Relaxed structures from a DFT study of (3-aminopropyl)triethoxysilane adsorbed on Si(100)-(2×1), with one OH and one H on each dimer, and every OH on the same side of the row

They can include metastable forms and reference structures, such as a clean host or a free molecule. Learned potentials proposed many of the starting structures, and made any amorphous part.

The free adsorbate (C9H23NO3Si), relaxed in r2SCAN+rVV10:
37
C9H23NO3Si
N 4.027 1.846 -1.148
C 3.016 1.134 -0.373
C 1.896 1.999 0.207
C 0.88 1.196 1.031
Si -0.182 0.023 0.057
O -0.813 0.728 -1.273
C -1.543 1.95 -1.242
C -3.027 1.706 -1.06
O 0.612 -1.257 -0.578
C 1.313 -2.192 0.237
C 1.562 -3.451 -0.56
O -1.331 -0.482 1.112
C -2.289 -1.484 0.766
C -3.354 -1.538 1.836
H 3.598 2.28 -1.957
H 4.422 2.599 -0.597
H 2.588 0.356 -1.012
H 3.524 0.615 0.448
H 2.348 2.781 0.828
H 1.39 2.514 -0.618
H 0.207 1.873 1.568
H 1.398 0.632 1.816
H -1.166 2.604 -0.445
H -1.353 2.455 -2.193
H -3.225 1.242 -0.092
H -3.402 1.048 -1.845
H -3.576 2.649 -1.107
H 0.732 -2.417 1.141
H 2.264 -1.751 0.558
H 2.142 -3.223 -1.454
H 0.617 -3.9 -0.87
H 2.114 -4.177 0.038
H -2.733 -1.253 -0.209
H -1.784 -2.452 0.674
H -2.909 -1.764 2.805
H -4.09 -2.309 1.602
H -3.869 -0.58 1.912
